Relaxed surfaces of SiHfO4 (I41/a)

Miller indices refer to the conventional cell with roughly a = 4.7 Å, c = 10.4 Å. A slab's termination, or an adsorbate's site, needn't be the most stable one. Unless it was free, the lattice is the bulk crystal's, which may come from another functional.

A (001) slab (4 Hf, 16 O and 4 Si atoms), relaxed in r2SCAN:
24
Lattice="4.7201 0 0 0 4.7201 0 0 0 24.4675" pbc="T T F"
O 3.564 1.419 7.466
O 1.156 3.301 7.466
Si 0 2.36 8.171
Hf 2.36 0 8.374
O 0.807 1.184 9.049
O 3.913 3.536 9.049
O 3.12 1.114 10.146
O 1.6 3.606 10.146
Hf 0 0 10.922
Si 2.36 2.36 10.917
O 1.126 1.609 11.718
O 3.594 3.111 11.718
O 3.594 0.751 12.749
O 1.126 3.969 12.749
Hf 0 2.36 13.545
Si 2.36 0 13.55
O 1.6 1.246 14.321
O 3.12 3.474 14.321
O 3.913 1.176 15.419
O 0.807 3.544 15.419
Hf 2.36 2.36 16.093
Si 0 0 16.297
O 1.156 0.941 17.001
O 3.564 3.779 17.001
